Relaxed structures: Pnma Ir3Si4(100) on P-3m1 Zr5Te6(10-10)

4 cells of Ir3Si4(100) on 1 of Zr5Te6(10-10), with [010] along [0001]; the film is strained by +1.6% and −3.5% in the plane and +0.8% along its normal. The learned potential PET-MAD placed the film on the substrate, for up to three pairs of terminations. DFT then relaxed up to 6 Å on each side of the interface, with the rest of the substrate held and the rest of the film rigid, and the same atoms of each slab alone.

The interface (48 Ir, 64 Si, 36 Te and 30 Zr atoms), relaxed in r2SCAN+rVV10:
178
Lattice="7.1242 0 0 0 11.7704 0 0 0 53.76" pbc="T T F"
Te 5.349 1.978 7.374
Te 5.558 5.884 7.429
Te 5.346 9.793 7.37
Zr 6.972 0 8.922
Zr 7.024 3.629 8.861
Zr 3.797 4.115 8.945
Zr 3.801 7.654 8.937
Zr 7.021 8.146 8.861
Te 2.051 1.857 9.576
Te 2.055 9.914 9.582
Te 1.643 5.89 9.67
Te 5.013 0.004 10.9
Te 5.498 4.029 11.157
Te 5.492 7.742 11.155
Zr 0.043 1.749 11.707
Zr 0.04 10.019 11.705
Zr 3.457 5.88 12.063
Zr 3.551 2.167 12.3
Zr 3.551 9.607 12.302
Te 1.749 0 13.223
Te 1.487 3.98 13.151
Te 1.487 7.791 13.151
Te 5.637 1.906 14.348
Te 5.375 5.885 14.276
Te 5.637 9.865 14.348
Zr 3.562 3.746 15.141
Zr 3.562 8.025 15.141
Zr 3.643 0 15.448
Zr 0 4.134 15.813
Zr 0 7.636 15.813
Te 1.749 1.927 16.561
Te 1.749 9.843 16.561
Te 2.061 5.885 16.671
Te 5.637 0 17.649
Te 5.063 4.001 17.759
Te 5.063 7.769 17.759
Zr 3.562 1.606 18.846
Zr 0 2.383 18.846
Zr 0 5.885 18.846
Zr 0 9.387 18.846
Zr 3.562 10.164 18.846
Te 2.061 4.001 19.934
Te 2.061 7.769 19.934
Te 1.487 0 20.044
Te 5.063 5.885 21.022
Te 5.375 1.927 21.131
Te 5.375 9.843 21.131
Zr 7.12 4.124 21.917
Zr 7.102 7.638 21.95
Zr 3.468 11.743 22.151
Zr 3.515 3.685 22.398
Zr 3.553 8.129 22.434
Te 1.835 5.879 23.251
Te 1.482 9.92 23.296
Te 1.592 1.893 23.437
Te 5.245 0.163 24.631
Te 5.425 7.809 24.618
Te 5.217 4.109 24.701
Zr 3.48 9.811 25.377
Zr 3.41 2.176 25.989
Zr 6.987 2.046 26.058
Te 1.385 4.424 26.116
Te 1.778 7.65 26.128
Te 1.636 11.677 26.768
Zr 3.899 5.885 26.917
Zr 5.921 10.943 27.487
Si 3.74 9.576 28.178
Si 3.838 3.34 28.31
Si 0.215 8.755 28.28
Si 0.305 3.562 28.355
Ir 5.743 1.917 28.536
Ir 1.927 1.868 28.638
Ir 5.259 7.782 28.741
Ir 2.297 7.791 28.762
Ir 3.814 5.403 29.71
Ir 0.272 5.387 29.848
Ir 0.247 11.345 29.835
Ir 3.872 11.402 29.813
Si 2.059 3.784 30.135
Si 5.599 3.813 30.12
Si 2.046 9.739 30.117
Si 5.601 9.729 30.133
Si 5.632 1.228 30.846
Si 2.045 1.172 30.889
Si 5.606 7.031 30.893
Si 2.052 7.095 30.935
Si 0.265 4.364 31.908
Si 3.83 4.377 31.861
Si 0.267 10.261 31.89
Si 3.818 10.284 31.871
Ir 2.058 3.044 32.501
Ir 5.6 3.047 32.508
Ir 2.05 8.948 32.534
Ir 5.596 8.934 32.483
Ir 0.264 0.736 32.576
Ir 3.838 0.737 32.569
Ir 0.261 6.617 32.566
Ir 3.831 6.605 32.551
Si 2.049 5.314 33.561
Si 5.606 5.311 33.564
Si 2.05 11.221 33.563
Si 5.609 11.205 33.558
Si 0.265 2.387 34.307
Si 3.827 2.387 34.307
Si 0.265 8.272 34.307
Si 3.827 8.272 34.307
Ir 2.046 3.706 35.35
Ir 5.608 3.706 35.35
Ir 2.046 9.591 35.35
Ir 5.608 9.591 35.35
Ir 0.266 0.118 35.398
Ir 3.828 0.118 35.398
Ir 0.266 6.003 35.398
Ir 3.828 6.003 35.398
Si 2.047 1.448 35.977
Si 5.609 1.448 35.977
Si 2.047 7.333 35.977
Si 5.609 7.333 35.977
Si 0.267 4.186 36.983
Si 3.829 4.186 36.983
Si 0.267 10.071 36.983
Si 3.829 10.071 36.983
Si 0.263 0.927 37.749
Si 3.825 0.927 37.749
Si 0.263 6.812 37.749
Si 3.825 6.812 37.749
Ir 2.044 2.572 38.1
Ir 5.606 2.572 38.1
Ir 2.044 8.457 38.1
Ir 5.606 8.457 38.1
Ir 0.267 4.894 39.291
Ir 3.829 4.894 39.291
Ir 0.267 10.779 39.291
Ir 3.829 10.779 39.291
Si 2.047 0.655 39.647
Si 5.61 0.655 39.647
Si 2.047 6.54 39.647
Si 5.61 6.54 39.647
Si 2.048 3.288 40.407
Si 5.611 3.288 40.407
Si 2.048 9.173 40.407
Si 5.611 9.173 40.407
Si 0.266 0.125 41.431
Si 3.828 0.125 41.431
Si 0.266 6.011 41.431
Si 3.828 6.011 41.431
Ir 2.045 1.453 41.987
Ir 5.607 1.453 41.987
Ir 0.265 3.757 42.006
Ir 3.827 3.757 42.006
Ir 2.045 7.338 41.987
Ir 5.607 7.338 41.987
Ir 0.265 9.642 42.006
Ir 3.827 9.642 42.006
Si 2.049 5.069 43.1
Si 5.612 5.069 43.1
Si 2.049 10.954 43.1
Si 5.612 10.954 43.1
Si 0.268 2.192 43.846
Si 3.83 2.192 43.846
Si 0.268 8.077 43.846
Si 3.83 8.077 43.846
Ir 0.269 4.464 44.825
Ir 3.831 4.464 44.825
Ir 0.269 10.349 44.825
Ir 3.831 10.349 44.825
Ir 2.048 0.883 44.85
Ir 5.61 0.883 44.85
Ir 2.048 6.768 44.85
Ir 5.61 6.768 44.85
Si 2.05 3.146 45.512
Si 5.612 3.146 45.512
Si 2.05 9.031 45.512
Si 5.612 9.031 45.512
Si 0.266 0.324 46.416
Si 3.828 0.324 46.416
Si 0.266 6.209 46.416
Si 3.828 6.209 46.416

The strained slab of Pnma Ir3Si4(100) alone (48 Ir and 64 Si atoms), relaxed in r2SCAN+rVV10:
112
Lattice="7.1242 0 0 0 11.7704 0 0 0 32" pbc="T T F"
Si 0.239 3.696 6.847
Si 0.241 9.582 6.847
Si 3.802 3.081 7.182
Si 3.802 8.966 7.182
Ir 1.744 1.976 7.422
Ir 5.86 1.974 7.422
Ir 1.744 7.859 7.422
Ir 5.86 7.862 7.422
Ir 3.804 5.201 8.461
Ir 0.238 5.499 8.463
Ir 3.8 11.086 8.461
Ir 0.244 11.384 8.463
Si 1.953 3.822 8.801
Si 5.651 3.819 8.803
Si 1.953 9.703 8.803
Si 5.651 9.708 8.801
Si 2.034 1.146 9.566
Si 5.571 1.144 9.566
Si 2.034 7.029 9.566
Si 5.57 7.031 9.565
Si 3.803 4.338 10.577
Si 0.24 4.381 10.557
Si 3.802 10.224 10.577
Si 0.241 10.266 10.557
Ir 3.802 0.718 11.211
Ir 2.009 3.03 11.175
Ir 5.595 3.03 11.176
Ir 3.803 6.603 11.211
Ir 2.009 8.915 11.176
Ir 5.595 8.916 11.175
Ir 0.24 0.715 11.253
Ir 0.24 6.601 11.253
Si 2.022 5.302 12.237
Si 5.583 5.301 12.238
Si 2.022 11.187 12.238
Si 5.583 11.187 12.237
Si 0.241 2.366 12.981
Si 3.803 2.366 12.981
Si 0.241 8.251 12.981
Si 3.803 8.251 12.981
Ir 2.021 3.685 14.023
Ir 5.583 3.685 14.023
Ir 2.021 9.571 14.023
Ir 5.583 9.571 14.023
Ir 0.241 0.097 14.071
Ir 3.804 0.097 14.071
Ir 0.241 5.982 14.071
Ir 3.804 5.982 14.071
Si 2.023 1.427 14.65
Si 5.585 1.427 14.65
Si 2.023 7.312 14.65
Si 5.585 7.312 14.65
Si 0.243 4.165 15.656
Si 3.805 4.165 15.656
Si 0.243 10.05 15.656
Si 3.805 10.05 15.656
Si 0.238 0.906 16.422
Si 3.801 0.906 16.422
Si 0.238 6.791 16.422
Si 3.801 6.791 16.422
Ir 2.02 2.551 16.773
Ir 5.582 2.551 16.773
Ir 2.02 8.436 16.773
Ir 5.582 8.436 16.773
Ir 0.243 4.873 17.964
Ir 3.805 4.873 17.964
Ir 0.243 10.758 17.964
Ir 3.805 10.758 17.964
Si 2.023 0.634 18.32
Si 5.585 0.634 18.32
Si 2.023 6.519 18.32
Si 5.585 6.519 18.32
Si 2.024 3.267 19.08
Si 5.586 3.267 19.08
Si 2.024 9.152 19.08
Si 5.586 9.152 19.08
Si 0.241 0.105 20.104
Si 3.804 0.105 20.104
Si 0.241 5.99 20.104
Si 3.804 5.99 20.104
Ir 2.021 1.432 20.66
Ir 5.583 1.432 20.66
Ir 0.241 3.736 20.679
Ir 3.803 3.736 20.679
Ir 2.021 7.317 20.66
Ir 5.583 7.317 20.66
Ir 0.241 9.621 20.679
Ir 3.803 9.621 20.679
Si 2.025 5.048 21.773
Si 5.587 5.048 21.773
Si 2.025 10.934 21.773
Si 5.587 10.934 21.773
Si 0.244 2.171 22.519
Si 3.806 2.171 22.519
Si 0.244 8.056 22.519
Si 3.806 8.056 22.519
Ir 2.024 0.862 23.524
Ir 5.586 0.862 23.524
Ir 0.244 4.443 23.499
Ir 3.806 4.443 23.499
Ir 2.024 6.747 23.524
Ir 5.586 6.747 23.524
Ir 0.244 10.329 23.499
Ir 3.806 10.329 23.499
Si 2.026 3.125 24.185
Si 5.588 3.125 24.185
Si 2.026 9.01 24.185
Si 5.588 9.01 24.185
Si 0.241 0.303 25.089
Si 3.804 0.303 25.089
Si 0.241 6.188 25.089
Si 3.804 6.188 25.089

The interface (48 Ir, 64 Si, 36 Te and 30 Zr atoms), relaxed in r2SCAN+rVV10:
178
Lattice="7.1242 0 0 0 11.7704 0 0 0 53.76" pbc="T T F"
Te 4.979 0.004 7.274
Te 5.096 3.872 7.342
Te 5.085 7.908 7.342
Zr 6.787 1.847 8.576
Zr 6.783 9.93 8.577
Zr 3.619 5.884 8.896
Zr 3.65 2.047 9.05
Zr 3.651 9.735 9.054
Te 1.505 7.797 9.545
Te 1.503 3.982 9.557
Te 1.647 0.005 9.682
Te 5.554 5.887 10.833
Te 5.592 1.894 11.121
Te 5.592 9.874 11.124
Zr 3.54 3.904 11.701
Zr 3.535 7.861 11.7
Zr 3.582 11.769 12.056
Zr 0.035 4.101 12.373
Zr 0.037 7.669 12.37
Te 1.749 1.927 13.127
Te 1.749 9.843 13.127
Te 2.061 5.885 13.237
Te 5.637 0 14.215
Te 5.063 4.001 14.324
Te 5.063 7.769 14.324
Zr 3.562 1.606 15.412
Zr 0 2.383 15.412
Zr 0 5.885 15.412
Zr 0 9.387 15.412
Zr 3.562 10.164 15.412
Te 2.061 4.001 16.5
Te 2.061 7.769 16.5
Te 1.487 0 16.61
Te 5.063 5.885 17.587
Te 5.375 1.927 17.697
Te 5.375 9.843 17.697
Zr 0 4.134 18.445
Zr 0 7.636 18.445
Zr 3.481 0 18.81
Zr 3.562 3.746 19.118
Zr 3.562 8.025 19.118
Te 1.487 1.906 19.91
Te 1.487 9.865 19.91
Te 1.749 5.885 19.983
Te 5.375 0 21.035
Te 5.637 3.98 21.108
Te 5.637 7.791 21.108
Zr 3.563 2.102 21.892
Zr 3.561 9.672 21.908
Zr 3.592 5.893 22.092
Zr 7.123 9.995 22.528
Zr 7.05 1.792 22.606
Te 1.807 7.845 23.167
Te 2.04 0.038 23.407
Te 1.852 3.868 23.416
Te 5.175 9.706 24.615
Te 4.952 1.879 24.684
Te 4.882 5.983 25.009
Zr 7.014 0.029 25.376
Te 1.153 6.035 25.878
Zr 6.661 3.638 26.227
Te 1.754 9.677 26.225
Zr 3.204 3.987 26.252
Zr 6.492 8.069 26.755
Te 1.722 1.669 26.932
Zr 3.262 7.464 27.256
Si 6.408 11.046 28.104
Si 6.633 5.254 28.332
Si 3.018 5 28.606
Si 2.971 10.408 28.592
Ir 5.002 3.637 28.67
Ir 1.113 3.558 28.791
Ir 4.949 9.179 28.759
Ir 0.917 9.282 28.823
Ir 2.929 0.796 29.608
Ir 6.412 1.11 29.826
Ir 6.55 7.021 29.835
Ir 2.973 7.075 29.926
Si 1.039 11.259 30.147
Si 4.791 11.199 30.18
Si 1.173 5.441 30.278
Si 4.799 5.439 30.254
Si 4.75 2.845 30.913
Si 1.152 2.829 31.011
Si 1.161 8.722 31.048
Si 4.756 8.691 31.032
Si 2.95 0.165 31.859
Si 6.502 0.15 31.957
Si 2.965 5.99 32.023
Si 6.529 6.037 31.979
Ir 2.983 2.396 32.585
Ir 1.164 4.689 32.635
Ir 4.76 4.694 32.616
Ir 1.183 10.611 32.596
Ir 4.712 10.587 32.594
Ir 6.499 2.374 32.655
Ir 2.957 8.245 32.657
Ir 6.516 8.269 32.66
Si 1.194 1.097 33.628
Si 4.715 1.065 33.637
Si 1.17 6.965 33.671
Si 4.746 6.956 33.667
Si 2.955 4.031 34.4
Si 6.517 4.031 34.4
Si 2.955 9.916 34.4
Si 6.517 9.916 34.4
Ir 1.173 5.35 35.442
Ir 4.736 5.35 35.442
Ir 1.173 11.236 35.442
Ir 4.736 11.236 35.442
Ir 2.956 1.762 35.49
Ir 6.518 1.762 35.49
Ir 2.956 7.647 35.49
Ir 6.518 7.647 35.49
Si 1.175 3.092 36.07
Si 4.737 3.092 36.07
Si 1.175 8.977 36.07
Si 4.737 8.977 36.07
Si 2.957 5.83 37.075
Si 6.519 5.83 37.075
Si 2.957 11.715 37.075
Si 6.519 11.715 37.075
Si 2.953 2.571 37.841
Si 6.515 2.571 37.841
Si 2.953 8.456 37.841
Si 6.515 8.456 37.841
Ir 1.172 4.216 38.192
Ir 4.734 4.216 38.192
Ir 1.172 10.101 38.192
Ir 4.734 10.101 38.192
Ir 2.957 0.653 39.383
Ir 6.519 0.653 39.383
Ir 2.957 6.538 39.383
Ir 6.519 6.538 39.383
Si 1.175 2.299 39.739
Si 4.738 2.299 39.739
Si 1.175 8.184 39.739
Si 4.738 8.184 39.739
Si 1.177 4.932 40.5
Si 4.739 4.932 40.5
Si 1.177 10.817 40.5
Si 4.739 10.817 40.5
Si 2.956 1.77 41.523
Si 6.518 1.77 41.523
Si 2.956 7.655 41.523
Si 6.518 7.655 41.523
Ir 1.173 3.097 42.079
Ir 4.735 3.097 42.079
Ir 2.955 5.401 42.098
Ir 6.518 5.401 42.098
Ir 1.173 8.982 42.079
Ir 4.735 8.982 42.079
Ir 2.955 11.286 42.098
Ir 6.518 11.286 42.098
Si 1.177 0.828 43.192
Si 4.74 0.828 43.192
Si 1.177 6.713 43.192
Si 4.74 6.713 43.192
Si 2.958 3.836 43.938
Si 6.52 3.836 43.938
Si 2.958 9.721 43.938
Si 6.52 9.721 43.938
Ir 2.959 0.223 44.918
Ir 6.521 0.223 44.918
Ir 1.176 2.527 44.943
Ir 4.738 2.527 44.943
Ir 2.959 6.108 44.918
Ir 6.521 6.108 44.918
Ir 1.176 8.412 44.943
Ir 4.738 8.412 44.943
Si 1.178 4.79 45.604
Si 4.74 4.79 45.604
Si 1.178 10.675 45.604
Si 4.74 10.675 45.604
Si 2.956 1.968 46.508
Si 6.518 1.968 46.508
Si 2.956 7.853 46.508
Si 6.518 7.853 46.508

The interface (48 Ir, 64 Si, 36 Te and 30 Zr atoms), relaxed in r2SCAN+rVV10:
178
Lattice="7.1242 0 0 0 11.7704 0 0 0 53.76" pbc="T T F"
Te 5.349 1.978 7.392
Te 5.558 5.884 7.447
Te 5.346 9.793 7.389
Zr 6.972 0 8.941
Zr 7.024 3.629 8.88
Zr 7.021 8.146 8.879
Zr 3.797 4.115 8.964
Zr 3.801 7.654 8.956
Te 2.051 1.857 9.595
Te 2.055 9.914 9.601
Te 1.643 5.89 9.688
Te 5.013 0.004 10.919
Te 5.498 4.029 11.175
Te 5.492 7.742 11.174
Zr 0.043 1.749 11.726
Zr 0.04 10.019 11.724
Zr 3.457 5.88 12.082
Zr 3.551 2.167 12.319
Zr 3.551 9.607 12.32
Te 1.749 0 13.242
Te 1.487 3.98 13.169
Te 1.487 7.791 13.169
Te 5.375 5.885 14.295
Te 5.637 1.906 14.367
Te 5.637 9.865 14.367
Zr 3.562 3.746 15.159
Zr 3.562 8.025 15.159
Zr 3.643 0 15.467
Zr 0 4.134 15.832
Zr 0 7.636 15.832
Te 1.749 1.927 16.58
Te 1.749 9.843 16.58
Te 2.061 5.885 16.69
Te 5.637 0 17.667
Te 5.063 4.001 17.777
Te 5.063 7.769 17.777
Zr 3.562 1.606 18.865
Zr 0 2.383 18.865
Zr 0 5.885 18.865
Zr 0 9.387 18.865
Zr 3.562 10.164 18.865
Te 2.061 4.001 19.953
Te 2.061 7.769 19.953
Te 1.487 0 20.062
Te 5.063 5.885 21.04
Te 5.375 1.927 21.15
Te 5.375 9.843 21.15
Zr 0.005 4.155 21.91
Zr 7.107 7.637 21.925
Zr 3.507 11.76 22.334
Zr 3.55 3.686 22.454
Zr 3.519 8.116 22.45
Te 1.51 1.889 23.282
Te 1.457 9.895 23.291
Te 1.779 5.91 23.361
Te 5.538 4 24.578
Te 5.169 7.641 24.704
Te 5.419 11.758 24.783
Zr 3.476 2.144 25.398
Zr 3.383 9.77 25.439
Te 1.737 4.226 26.277
Te 1.135 8.065 26.298
Te 1.792 0.176 26.706
Zr 6.518 2.066 26.698
Zr 4.447 5.572 27.012
Zr 6.366 10.268 27.213
Si 4.151 9.065 28.136
Si 4.348 2.914 28.225
Si 1.079 3.095 28.542
Si 0.986 8.672 28.69
Si 6.281 6.065 28.931
Si 6.223 0.346 29.02
Si 2.67 6.093 28.989
Si 2.658 0.188 29.178
Ir 6.062 8.366 29.749
Ir 6.219 2.534 29.802
Ir 4.467 4.749 29.843
Ir 0.788 10.686 29.922
Ir 4.521 10.72 29.857
Ir 2.774 2.439 29.981
Ir 0.91 4.875 30.007
Ir 2.836 8.368 29.981
Si 4.5 6.916 30.84
Si 4.539 1.137 30.88
Si 0.889 1.204 30.852
Si 0.877 7.118 30.864
Si 2.702 4.201 31.641
Si 6.243 4.174 31.602
Si 6.237 10.021 31.612
Si 2.694 10.089 31.628
Ir 6.274 1.896 32.717
Ir 0.892 5.48 32.748
Ir 4.493 5.455 32.714
Ir 6.267 7.786 32.697
Ir 0.901 11.35 32.699
Ir 4.488 11.342 32.706
Ir 2.69 1.895 32.773
Ir 2.684 7.779 32.777
Si 0.916 3.233 33.285
Si 4.481 3.203 33.286
Si 0.911 9.112 33.284
Si 4.473 9.09 33.278
Si 2.695 0.056 34.315
Si 6.257 0.056 34.315
Si 2.695 5.941 34.315
Si 6.257 5.941 34.315
Si 2.69 2.683 35.08
Si 6.252 2.683 35.08
Si 2.69 8.568 35.08
Si 6.252 8.568 35.08
Ir 0.909 4.328 35.432
Ir 4.471 4.328 35.432
Ir 0.909 10.213 35.432
Ir 4.471 10.213 35.432
Ir 2.695 0.765 36.623
Ir 6.257 0.765 36.623
Ir 2.695 6.65 36.623
Ir 6.257 6.65 36.623
Si 0.913 2.411 36.978
Si 4.475 2.411 36.978
Si 0.913 8.296 36.978
Si 4.475 8.296 36.978
Si 0.914 5.044 37.739
Si 4.476 5.044 37.739
Si 0.914 10.929 37.739
Si 4.476 10.929 37.739
Si 2.694 1.888 38.75
Si 6.256 1.888 38.75
Si 2.694 7.773 38.75
Si 6.256 7.773 38.75
Ir 0.912 3.22 39.324
Ir 4.474 3.22 39.324
Ir 0.912 9.105 39.324
Ir 4.474 9.105 39.324
Ir 2.696 5.52 39.378
Ir 6.258 5.52 39.378
Ir 2.696 11.405 39.378
Ir 6.258 11.405 39.378
Si 0.916 0.95 40.414
Si 4.478 0.95 40.414
Si 0.916 6.835 40.414
Si 4.478 6.835 40.414
Si 2.698 3.893 41.141
Si 6.26 3.893 41.141
Si 2.698 9.778 41.141
Si 6.26 9.778 41.141
Ir 2.698 0.284 42.209
Ir 6.26 0.284 42.209
Ir 0.916 2.583 42.159
Ir 4.478 2.583 42.159
Ir 2.698 6.17 42.209
Ir 6.26 6.17 42.209
Ir 0.916 8.468 42.159
Ir 4.478 8.468 42.159
Si 0.918 4.829 42.813
Si 4.48 4.829 42.813
Si 0.918 10.714 42.813
Si 4.48 10.714 42.813
Si 2.697 2.15 43.823
Si 6.26 2.15 43.823
Si 2.697 8.035 43.823
Si 6.26 8.035 43.823
Si 2.699 5.376 44.576
Si 6.261 5.376 44.576
Si 2.699 11.262 44.576
Si 6.261 11.262 44.576
Ir 0.916 3.829 44.926
Ir 4.478 3.829 44.926
Ir 0.916 9.714 44.926
Ir 4.478 9.714 44.926
Ir 2.698 1.342 45.983
Ir 6.26 1.342 45.983
Ir 2.698 7.228 45.983
Ir 6.26 7.228 45.983
Si 0.918 5.775 46.375
Si 4.48 5.775 46.375
Si 0.918 11.66 46.375
Si 4.48 11.66 46.375

The strained slab of Pnma Ir3Si4(100) alone (48 Ir and 64 Si atoms), relaxed in r2SCAN+rVV10:
112
Lattice="7.1242 0 0 0 11.7704 0 0 0 32" pbc="T T F"
Si 4.518 3.219 6.797
Si 0.956 9.104 6.798
Si 0.958 2.883 7.291
Si 4.521 8.768 7.291
Si 2.772 0.222 7.902
Si 6.266 0.222 7.902
Si 2.704 6.107 7.902
Si 6.334 6.107 7.903
Ir 2.878 2.483 8.543
Ir 6.16 2.484 8.54
Ir 2.599 8.37 8.54
Ir 6.44 8.369 8.543
Ir 0.957 4.792 8.647
Ir 4.519 4.866 8.587
Ir 4.519 10.677 8.647
Ir 0.957 10.751 8.587
Si 4.52 1.14 9.638
Si 0.957 1.234 9.566
Si 0.957 7.025 9.638
Si 4.519 7.12 9.566
Si 2.765 4.168 10.315
Si 6.274 4.169 10.314
Si 2.712 10.054 10.314
Si 6.327 10.053 10.315
Ir 2.742 1.899 11.44
Ir 6.297 1.898 11.439
Ir 0.958 5.46 11.43
Ir 4.52 5.488 11.41
Ir 2.735 7.783 11.439
Ir 6.304 7.784 11.44
Ir 4.52 11.345 11.43
Ir 0.958 11.373 11.41
Si 0.957 3.216 11.986
Si 4.52 3.237 11.992
Si 0.958 9.122 11.992
Si 4.519 9.102 11.986
Si 2.74 0.055 13.02
Si 6.302 0.055 13.02
Si 2.74 5.941 13.02
Si 6.302 5.941 13.02
Si 2.736 2.682 13.785
Si 6.298 2.682 13.785
Si 2.736 8.567 13.785
Si 6.298 8.567 13.785
Ir 0.955 4.327 14.136
Ir 4.517 4.327 14.136
Ir 0.955 10.212 14.136
Ir 4.517 10.212 14.136
Ir 2.74 0.764 15.328
Ir 6.302 0.764 15.328
Ir 2.74 6.649 15.328
Ir 6.302 6.649 15.328
Si 0.959 2.41 15.683
Si 4.521 2.41 15.683
Si 0.959 8.295 15.683
Si 4.521 8.295 15.683
Si 0.96 5.043 16.444
Si 4.522 5.043 16.444
Si 0.96 10.928 16.444
Si 4.522 10.928 16.444
Si 2.74 1.887 17.455
Si 6.302 1.887 17.455
Si 2.74 7.773 17.455
Si 6.302 7.773 17.455
Ir 0.958 3.22 18.029
Ir 4.52 3.22 18.029
Ir 0.958 9.105 18.029
Ir 4.52 9.105 18.029
Ir 2.742 5.519 18.083
Ir 6.304 5.519 18.083
Ir 2.742 11.405 18.083
Ir 6.304 11.405 18.083
Si 0.962 0.95 19.119
Si 4.524 0.95 19.119
Si 0.962 6.835 19.119
Si 4.524 6.835 19.119
Si 2.744 3.892 19.846
Si 6.306 3.892 19.846
Si 2.744 9.777 19.846
Si 6.306 9.777 19.846
Ir 2.743 0.284 20.914
Ir 6.306 0.284 20.914
Ir 0.961 2.582 20.864
Ir 4.524 2.582 20.864
Ir 2.743 6.169 20.914
Ir 6.306 6.169 20.914
Ir 0.961 8.467 20.864
Ir 4.524 8.467 20.864
Si 0.964 4.828 21.518
Si 4.526 4.828 21.518
Si 0.964 10.713 21.518
Si 4.526 10.713 21.518
Si 2.743 2.149 22.528
Si 6.305 2.149 22.528
Si 2.743 8.034 22.528
Si 6.305 8.034 22.528
Si 2.744 5.376 23.281
Si 6.306 5.376 23.281
Si 2.744 11.261 23.281
Si 6.306 11.261 23.281
Ir 0.962 3.828 23.631
Ir 4.524 3.828 23.631
Ir 0.962 9.713 23.631
Ir 4.524 9.713 23.631
Ir 2.744 1.342 24.688
Ir 6.306 1.342 24.688
Ir 2.744 7.227 24.688
Ir 6.306 7.227 24.688
Si 0.964 5.774 25.08
Si 4.526 5.774 25.08
Si 0.964 11.659 25.08
Si 4.526 11.659 25.08
